Relaxed surfaces of AlB7Ag16Ga8O32 (I-4)

Miller indices refer to the conventional cell with roughly a = 9.8 Å, c = 15.1 Å. A slab's termination, or an adsorbate's site, needn't be the most stable one. Unless it was free, the lattice is the bulk crystal's, which may come from another functional.

A (101) slab (32 Ag, 2 Al, 14 B, 16 Ga and 64 O atoms), relaxed in r2SCAN with the first 63 atoms held:
128
Lattice="9.8351 0 0 -4.9175 9.0314 0 0 0 30.1474" pbc="T T F"
Ag 4.912 0.654 11.453
Ag -0.009 0.757 11.473
Ag -2.382 5.315 11.463
Ag 2.382 5.321 11.453
O 0.614 3.816 11.747
O -1.889 8.289 11.739
O 3.071 8.338 11.721
O 5.696 3.816 11.947
Ag 4.918 6.822 12.435
Ag 2.43 2.326 12.513
Ag 7.431 2.303 12.467
Ag 0 6.853 12.455
O 5.978 0.616 13.537
Ga 0.015 3.932 13.496
O 3.545 5.112 13.491
Ga -2.464 8.424 13.493
Ga 2.464 8.441 13.467
O 1.066 0.617 13.554
Ga 4.962 3.926 13.612
O -1.382 5.141 13.596
O -0.6 2.287 14.082
O 4.294 2.276 14.099
O -3.071 6.787 14.11
O 1.889 6.784 14.058
B 0 0.999 14.517
B 4.918 0.996 14.516
B 2.506 5.494 14.481
O 1.424 4.471 14.57
B -2.439 5.519 14.576
O -1.06 8.979 14.567
O 3.851 8.995 14.561
O 6.343 4.48 14.698
Ag 0.006 7.091 15.449
Ag 2.422 2.564 15.522
Ag 7.413 2.554 15.538
Ag 4.927 7.151 15.536
O 3.174 5.597 15.802
O 0.6 1.126 15.871
O 5.541 1.137 15.854
O -1.817 5.674 15.916
Ag -2.513 8.688 16.543
Ag 2.487 8.74 16.546
Ag 0 4.206 16.599
Ag 4.918 4.175 16.579
Ga 2.565 5.73 17.536
O 1.228 6.968 17.464
Ga -0.015 1.26 17.612
Ga 4.873 1.364 17.559
O 3.492 2.581 17.623
Ga -2.565 5.682 17.61
O 8.411 2.46 17.668
O 5.964 6.984 17.659
O -0.778 8.829 18.137
O 6.661 4.044 18.194
O 1.817 4.18 18.218
O 4.303 8.646 18.218
B 7.329 2.796 18.638
B 2.439 2.893 18.622
Al 0 7.352 18.642
B 4.918 7.355 18.643
O 6.29 1.736 18.692
O 1.382 1.843 18.676
O 3.871 6.305 18.705
Ag 9.322 0.151 7.333
Ag -2.774 8.628 7.365
O 8.334 2.016 7.528
Ag 4.698 2.984 7.538
Ag -0.438 3.956 7.453
Ag 2.077 7.621 7.484
O 5.469 7.138 7.562
O 3.051 1.576 7.699
O 0.516 6.043 7.691
Ag -2.739 5.426 8.247
Ag 2.396 4.955 8.491
Ag 4.884 0.396 8.596
O 6.244 3.357 9.133
Ga 7.611 2.062 9.199
Ga 4.886 6.884 9.29
Ga 2.303 1.931 9.377
O 1.004 3.234 9.412
Ga -0.063 6.516 9.391
O -1.524 7.665 9.4
O 3.376 7.912 9.372
O 4.245 5.18 9.704
O 6.728 0.55 9.931
O 1.71 0.309 9.978
O -0.674 4.887 10.003
Al 4.979 3.706 10.35
B -0.022 3.622 10.419
B -2.544 8.121 10.419
B 2.401 8.259 10.388
O 3.706 2.5 10.459
O -1.067 2.587 10.535
O -3.602 7.077 10.54
O 1.29 7.247 10.476
O -1.214 6.108 18.759
Ag -0.021 4.224 19.588
Ag 4.897 4.329 19.62
Ag -2.544 8.893 19.595
Ag 2.533 8.89 19.649
O 3.07 2.988 19.946
O 7.939 2.948 19.966
O 5.538 7.496 19.97
O 0.739 7.542 20.217
Ag 2.613 6.089 20.745
Ag 5.069 1.513 20.754
Ag 0.142 1.577 20.755
Ag -2.246 6.145 20.861
Ga 2.654 3.042 21.773
Ga 7.55 3.052 21.798
Ga 5.105 7.559 21.793
O 1.517 4.466 22.03
O 6.428 4.488 22.043
Ga 0.278 7.581 22.032
O 3.948 8.98 22.002
O -0.924 8.983 22.145
O 2.066 1.362 22.225
B 2.626 0.096 22.287
O 6.985 1.391 22.316
B 0.164 4.628 22.297
B 5.064 4.622 22.253
O 4.503 5.887 22.253
B 7.534 0.123 22.38
O -0.614 3.504 22.385
O 4.312 3.488 22.397
O -0.361 5.899 22.404
O -3.071 8.007 22.427
O 1.883 8.063 22.731

A (100) slab (48 Ag, 3 Al, 21 B, 24 Ga and 96 O atoms), relaxed in r2SCAN with the first 106 atoms held:
192
Lattice="9.8351 0 0 0 15.1503 0 0 0 31.3253" pbc="T T F"
O 8.608 14.187 11.523
O 5.532 0.854 11.805
O 0.6 8.419 11.812
O 5.541 8.419 11.791
O 0.778 0.964 11.973
O 6.807 4.602 12.127
O 1.817 12.259 12.118
O 1.847 4.634 12.169
O 6.661 12.132 12.171
O 3.492 10.593 12.489
O 8.463 2.892 12.562
O 3.535 2.973 12.634
O 8.411 10.517 12.592
Ag 4.923 5.617 13.127
Ag 7.405 7.597 13.149
Ga 4.873 9.538 13.098
Ga 4.933 1.905 13.209
B 7.423 3.751 13.185
Ag 0.009 5.715 13.167
Ag 2.404 7.553 13.175
Ga 9.82 9.48 13.199
B 7.329 11.326 13.223
B 2.439 11.399 13.157
Ag 4.908 13.29 13.241
Ag 2.513 15.128 13.232
Ag 7.348 0.022 13.258
Ga 0.044 1.962 13.31
B 2.478 3.824 13.251
Ag 9.829 13.193 13.28
O 6.342 2.941 13.816
O 1.382 10.548 13.774
O 6.29 10.467 13.846
O 1.426 3.018 13.919
O 8.091 4.557 14.237
O 3.071 12.209 14.238
O 3.1 4.684 14.29
O 7.946 12.178 14.281
O 4.139 8.539 14.435
O 4.318 0.844 14.596
O 9.211 0.844 14.617
O 9.221 8.43 14.602
O 6.145 6.611 14.884
O 1.046 6.731 15.039
O 1.06 14.296 15.048
O 5.984 14.306 15.063
Ga 7.482 5.613 15.618
Ga 2.464 13.246 15.647
B 4.918 0 15.663
Ag 2.496 1.86 15.672
Ag 7.34 1.86 15.654
Ag 0 3.788 15.663
Ag 4.918 3.824 15.663
Ga 2.353 5.613 15.707
B 0 7.578 15.663
Al 4.918 7.575 15.663
Ag 2.382 9.533 15.657
Ag 7.453 9.533 15.669
Ag 4.918 11.326 15.663
Ag 0 11.363 15.663
Ga 7.371 13.246 15.678
B 0 15.148 15.663
O 8.789 6.731 16.287
O 3.851 14.306 16.263
O 8.775 14.296 16.277
O 3.69 6.611 16.441
O 0.624 0.844 16.709
O 5.517 0.844 16.729
O 0.614 8.43 16.723
O 5.696 8.539 16.89
O 6.735 4.684 17.035
O 1.889 12.178 17.045
O 1.744 4.557 17.089
O 6.764 12.209 17.087
O 8.409 3.018 17.406
O 3.493 2.941 17.509
O 3.545 10.467 17.48
O 8.453 10.548 17.552
Ga 9.791 1.962 18.015
Ag 0.006 13.193 18.045
Ag 2.487 0.022 18.067
Ga 4.902 1.905 18.116
B 2.412 3.751 18.141
B 7.357 3.824 18.075
Ga 0.015 9.48 18.126
B 2.506 11.326 18.102
Ag 4.927 13.29 18.085
Ag 7.322 15.128 18.093
Ag 4.912 5.617 18.198
Ag 9.826 5.715 18.158
Ag 2.43 7.597 18.176
Ag 7.431 7.553 18.15
Ga 4.962 9.538 18.227
B 7.396 11.399 18.168
O 6.3 2.973 18.691
O 1.424 10.517 18.734
O 1.372 2.892 18.763
O 6.343 10.593 18.837
O 3.028 4.602 19.198
O 7.988 4.634 19.156
O 3.174 12.132 19.154
O 8.018 12.259 19.208
O 9.057 0.964 19.353
O 4.303 0.854 19.52
O 4.294 8.419 19.534
O 9.235 8.419 19.514
O 1.228 14.187 19.802
O 8.119 3.326 7.367
O 6.894 5.411 7.705
O 3.19 2.813 7.848
B 7.313 4.169 8.223
Ag 0.094 5.741 8.186
Ag 4.826 6.026 8.263
Ga 9.301 2.625 8.479
O 1.037 3.608 8.472
Ag 7.756 7.221 8.509
Ga 4.72 2.273 8.626
B 2.411 3.671 8.557
O 6.141 3.291 8.818
Ag 2.595 7.975 8.978
O 2.995 4.66 9.356
O 9.215 1.202 9.532
O 8.185 4.37 9.521
O 4.769 8.157 9.47
Ag 4.226 10.169 9.509
O 2.9 11.716 9.493
O 4.244 0.923 9.693
O 9.13 8.402 9.701
O 1.067 13.945 10.027
O 5.911 14.397 10.032
O 1.02 6.746 10.071
O 5.886 6.373 10.45
Ga 2.589 13.103 10.601
Al 0.029 0.003 10.657
B 4.868 0.008 10.692
Ag 7.218 1.952 10.67
B 9.758 7.61 10.727
Ag 7.373 9.356 10.694
Ag 1.792 10.05 10.667
Ag 2.51 1.762 10.814
Ga 7.497 5.598 10.753
Ga 2.411 5.741 10.789
B 4.993 7.484 10.766
Ag 9.57 11.864 10.836
Ag 4.908 3.959 10.872
Ag 0.141 3.737 10.973
Ga 6.965 13.538 11.139
O 3.824 14.33 11.315
O 8.813 6.694 11.413
O 3.731 6.868 11.356
O 1.022 6.694 19.912
O 6.104 6.868 19.97
O 6.011 14.33 20.011
Ga 2.87 13.538 20.186
Ag 9.694 3.737 20.352
Ag 7.325 1.762 20.511
Ag 4.928 3.959 20.453
Ga 7.424 5.741 20.536
Ag 0.265 11.864 20.49
B 4.967 0.008 20.634
Ga 2.338 5.598 20.572
B 4.842 7.484 20.559
B 0.077 7.61 20.599
Ag 2.462 9.356 20.632
Al 9.806 0.003 20.668
Ag 2.617 1.952 20.655
Ag 8.043 10.05 20.659
Ga 7.246 13.103 20.724
O 3.949 6.373 20.875
O 8.815 6.746 21.254
O 8.768 13.945 21.298
O 3.925 14.397 21.293
O 5.591 0.923 21.633
O 0.705 8.402 21.624
O 0.62 1.202 21.794
O 1.65 4.37 21.804
Ag 5.609 10.169 21.816
O 6.935 11.716 21.833
O 5.066 8.157 21.855
O 6.84 4.66 21.969
Ag 7.24 7.975 22.347
O 3.694 3.291 22.508
Ga 5.116 2.273 22.699
Ga 0.534 2.625 22.847
B 7.424 3.671 22.768
Ag 2.079 7.221 22.816
O 8.798 3.608 22.853
B 2.522 4.169 23.103
Ag 9.741 5.741 23.139
Ag 5.009 6.026 23.062
O 6.645 2.813 23.477
O 2.942 5.411 23.621
O 1.716 3.326 23.959

A (110) slab (32 Ag, 2 Al, 14 B, 16 Ga and 64 O atoms), relaxed in r2SCAN with the first 48 atoms held:
128
Lattice="10.2834 0 0 -0.877 10.2459 0 0 0 27.5032" pbc="T T F"
O 2.854 9.961 11.334
O 3.034 4.73 11.353
O 8.359 4.829 11.35
O 7.988 9.949 11.366
O -0.032 9.918 12.214
O 5.107 9.959 12.2
O 0.28 4.768 12.272
O 5.628 4.705 12.454
Ag 9.614 7.722 12.742
Ga 7.714 0.018 12.782
Ag 4.936 2.481 12.833
Ag 10.067 2.515 12.755
Ga 2.01 5.091 12.818
Ag 4.476 7.771 12.824
Ga 1.707 10.244 12.76
Ga 7.354 5.109 12.881
O 2.768 1.751 13.329
O 7.915 1.769 13.349
O 2.36 6.847 13.291
O 7.475 6.894 13.332
O 2.528 4.002 14.214
O 2.1 9.093 14.154
O 7.226 9.134 14.198
O 7.762 3.992 14.288
Ag 5.142 0 14.513
Ag 10.279 0.029 14.454
B 2.354 2.56 14.513
Ag -0.439 5.123 14.513
B 1.927 7.646 14.466
B 7.053 7.686 14.513
B 7.533 2.551 14.56
Ag 4.674 5.124 14.572
O 0.51 7.294 14.738
O 0.931 2.262 14.812
O 5.625 7.39 14.828
O 6.106 2.255 14.871
O 3.194 2.216 15.697
O 8.366 2.187 15.735
O 2.738 7.332 15.677
O 7.878 7.333 15.694
Ga -0.637 7.606 16.145
Ag 7.626 0 16.202
Ga -0.198 2.686 16.208
Ga 4.466 7.681 16.244
Ag 1.775 10.239 16.193
Ga 4.925 2.549 16.266
Ag 2.179 5.124 16.271
Ag 7.236 5.131 16.284
Ag -0.174 4.274 6.993
O 7.983 3.741 7.132
Ag 5.205 0.078 7.317
O 2.136 4.001 7.267
O 7.513 9.156 7.283
O 2.399 9.257 7.359
Ag 10.258 0.033 7.475
Ag 4.125 5.149 7.61
O 6.211 2.188 7.752
B 7.514 2.728 7.866
B 2.15 2.804 7.892
O 5.818 7.546 7.873
B 7.135 8.028 7.903
B 2.019 8.108 7.933
O 0.939 2.087 8.028
O 0.717 7.621 7.961
O 3.261 2.223 8.499
O 2.97 7.281 8.61
O 8.037 7.253 8.677
O 8.291 2.139 8.896
Ag 7.296 5.13 8.958
Ga 4.992 2.469 9.116
Ga 4.621 7.852 9.222
Ag 2.488 0.114 9.291
Ag 1.828 5.416 9.305
Ga -0.557 7.686 9.27
Ag 6.833 10.194 9.283
Ga 10.015 2.553 9.381
O 5.202 4.237 9.562
O 4.677 9.583 9.802
O -0.06 4.29 9.902
O -0.453 9.429 9.886
O 5.262 1.523 10.692
O -0.253 6.551 10.721
O 4.988 6.814 10.688
O 0.21 1.433 10.753
B 5.145 0.06 11.003
Al 4.714 5.115 11.01
B -0.867 10.23 11.041
Ag 2.331 2.532 11.054
Ag 7.399 2.64 11.145
B 9.779 5.102 11.055
Ag 1.949 7.73 11.088
Ag 7.16 7.702 11.064
O -0.438 9.367 16.642
O -0.018 4.452 16.668
O 4.636 9.452 16.742
O 5.084 4.335 16.792
O 5.371 1.426 17.676
O 0.258 1.745 17.719
O -0.222 6.615 17.662
O 4.895 6.613 17.692
B 5.117 -0.001 17.936
Ag 7.404 2.728 17.867
B -0.382 5.176 17.911
Ag 1.757 7.873 17.906
B 4.777 5.171 18.013
Ag 6.964 7.874 17.959
Al 0.07 0.041 18.103
Ag 2.344 2.735 18.053
O 2.827 9.965 18.232
O 8.504 4.808 18.263
O 3.38 4.819 18.411
O 7.808 9.956 18.515
O 0.481 4.714 19.038
O 5.706 4.822 19.109
O 5.009 9.798 19.14
Ga 7.28 5.678 19.329
Ga 2.046 5.563 19.371
O 0.267 9.87 19.433
Ga 2.686 0.521 19.545
Ga 7.388 0.492 19.471
Ag 9.551 2.925 19.802
Ag 3.868 8.085 19.901
Ag 5.216 2.695 20.077
O 7.758 7.14 20.142
Ag -0.358 7.629 20.136
O 3.122 2.048 20.247
O 7.56 2.035 20.292
O 2.056 7.018 20.356

A (103) slab (48 Ag, 3 Al, 21 B, 24 Ga and 96 O atoms), relaxed in r2SCAN with the first 72 atoms held:
192
Lattice="9.8351 0 0 -4.9175 16.5838 0 0 0 27.8829" pbc="T T F"
Ag 4.923 0.447 11.547
Ag 0.009 0.456 11.651
O 3.857 2.524 11.72
O 8.769 2.541 11.723
Ag -2.382 8.724 11.698
Ag 2.382 8.734 11.692
O 6.29 10.772 11.696
O 1.382 10.873 11.735
B 0 3.46 12.2
B 4.918 3.459 12.197
B -2.506 11.718 12.176
B 2.439 11.81 12.211
O -3.174 13.022 12.413
O -0.6 4.794 12.463
O 4.294 4.776 12.473
O 1.817 13.128 12.501
Ga -2.565 14.734 12.721
Ga 2.565 14.812 12.68
Ga 0.015 6.513 12.773
Ga 4.962 6.45 12.871
O 1.228 15.922 13.233
Ag 2.404 1.288 13.29
Ag 7.405 1.332 13.318
Ag 4.918 9.548 13.29
Ag 0 9.565 13.323
O 0.6 2.897 13.438
O 5.541 2.915 13.429
O 3.545 7.539 13.356
O -1.889 11.166 13.416
O 3.071 11.218 13.425
O -3.871 15.839 13.41
O -1.382 7.512 13.461
Ag 2.422 4.318 13.851
Ag 7.413 4.302 13.859
Ag -0.006 12.52 13.863
Ag 4.908 12.6 13.931
O -1.228 14.537 13.944
O 1.424 6.447 13.973
O 3.871 14.729 13.98
O 6.343 6.39 14.088
B 2.506 7.378 14.405
Al 0 15.669 14.446
B 4.918 15.671 14.449
B 7.396 7.352 14.5
O 9.221 0.419 14.722
O 4.139 0.618 14.743
O 1.889 8.708 14.679
O 6.764 8.684 14.726
Ga -0.015 2.147 15.015
Ga 4.873 2.264 15.02
Ga -2.464 10.411 15.005
Ga 2.464 10.439 14.991
Ag 0 5.207 15.602
Ag 4.918 5.19 15.569
O 3.174 6.81 15.602
Ag -2.487 13.444 15.614
Ag 2.513 13.447 15.562
O 8.411 3.161 15.66
O 3.492 3.288 15.681
O -1.817 6.82 15.739
O 5.984 11.443 15.668
O 1.06 11.451 15.652
O -4.303 15.117 15.691
O 0.778 15.018 15.864
Ag 0.006 8.281 16.039
Ag 4.927 8.291 16.144
O 6.29 2.023 16.188
O 1.382 2.124 16.228
O -1.06 10.358 16.213
O 3.851 10.376 16.216
Ag -2.535 16.569 16.185
Ag 2.535 16.558 16.19
O 1.321 2.913 7.298
O 6.249 3.035 7.352
Ag 7.321 1.107 7.506
O 6.935 5.291 7.645
O 1.748 5.197 7.686
O -1.597 11.744 7.675
O 4.52 13.717 7.686
O 3.284 11.702 7.799
O -0.307 13.72 7.792
B 1.977 3.839 7.978
B 7.002 3.952 8.01
B -0.525 12.376 8.146
B 4.355 12.399 8.161
Ag 0.182 1.543 8.268
Ag 4.677 1.839 8.316
Ag -2.467 9.973 8.272
Ga 7.486 6.747 8.504
Ag 2.328 9.942 8.456
Ga 2.246 6.638 8.586
Ga 5.028 15.096 8.648
O 6.379 8.12 8.718
Ga 0.055 15.128 8.793
O 2.902 3.535 9.021
O 3.961 6.718 9.025
O 1.268 8.084 8.986
O 0.394 11.791 9.039
O 1.824 15.372 9.007
O 3.899 16.495 8.977
O 7.85 3.59 9.067
O 5.317 11.932 9.078
O -3.098 15.304 9.09
O -1.036 16.522 9.151
O -0.757 6.842 9.271
Ag 0.011 4.7 9.51
Ag 4.903 4.733 9.522
Ag -2.573 13.086 9.484
Ag 2.202 13.11 9.468
Al 5.02 7.864 9.823
B 0.131 7.853 9.929
B -2.294 16.206 9.926
B 2.671 16.199 9.87
O 6.921 0.836 10.238
O 1.91 0.831 10.266
O -0.547 9.073 10.268
O 4.186 9.3 10.255
Ga 2.449 2.557 10.543
Ga 7.374 2.576 10.546
Ga -0.046 10.823 10.542
Ga 4.83 10.955 10.561
O 3.208 15.424 11.025
O 5.958 3.604 11.146
Ag 4.941 13.912 11.12
O 1.062 3.604 11.178
Ag 2.477 5.645 11.239
Ag 7.434 5.628 11.224
O 0.693 7.159 11.153
O -1.434 11.89 11.173
O 3.473 12.036 11.195
Ag -0.055 13.885 11.237
O -1.825 15.447 11.154
O 5.678 7.066 11.261
B 7.303 3.03 16.649
B 2.422 3.085 16.676
B -0.036 11.324 16.666
B 4.932 11.302 16.684
O 6.681 4.307 16.876
O 1.758 4.374 16.943
O 4.285 12.633 16.929
O -0.625 12.625 16.954
Ga 2.519 6.056 17.179
Ga 7.332 5.982 17.292
Ga 4.941 14.331 17.287
Ga 0.103 14.25 17.405
Ag 4.731 0.903 17.69
O 1.11 7.062 17.751
O 7.904 2.437 17.922
O 3.067 2.54 17.917
O 6.104 7.197 17.913
Ag 2.2 9.135 17.873
O 0.585 10.744 17.919
O 5.545 10.785 17.934
O -1.232 15.417 17.923
O 3.543 15.375 17.938
Ag 9.552 0.928 17.953
Ag -2.584 9.225 17.983
O 4.068 5.922 18.099
O -3.33 14.202 18.237
Ag 2.482 11.997 18.26
Ag -0.051 3.788 18.383
O 1.679 0.032 18.548
O -1.251 5.775 18.629
O 4.109 8.302 18.736
O 1.504 14.233 18.651
B 4.899 6.974 18.754
B -2.479 15.308 18.768
B 2.6 15.214 19.079
Ga 2.071 1.686 19.192
Ga 6.801 1.763 19.241
Al 0.021 6.903 19.154
Ga 4.506 9.999 19.224
O -0.757 8.483 19.33
O 1.833 16.535 19.345
Ga -0.457 10.22 19.356
Ag -2.406 12.534 19.374
Ag 4.105 4.089 19.558
Ag 6.725 5.018 20.104
O 5.157 6.632 20.113
Ag 0.529 13.015 20.224
O -2.206 15.134 20.157
O 5.923 2.864 20.252
O 3.231 14.802 20.293
Ag -0.169 15.906 20.291
O 0.936 6.345 20.535
O -0.918 11.443 20.533
Ag 3.061 6.589 20.608
Ag 3.627 12.792 20.552
Ag -4.432 15.091 20.576
Ag 1.343 4.335 20.652
O 3.935 10.792 20.666
O 1.676 2.334 20.756
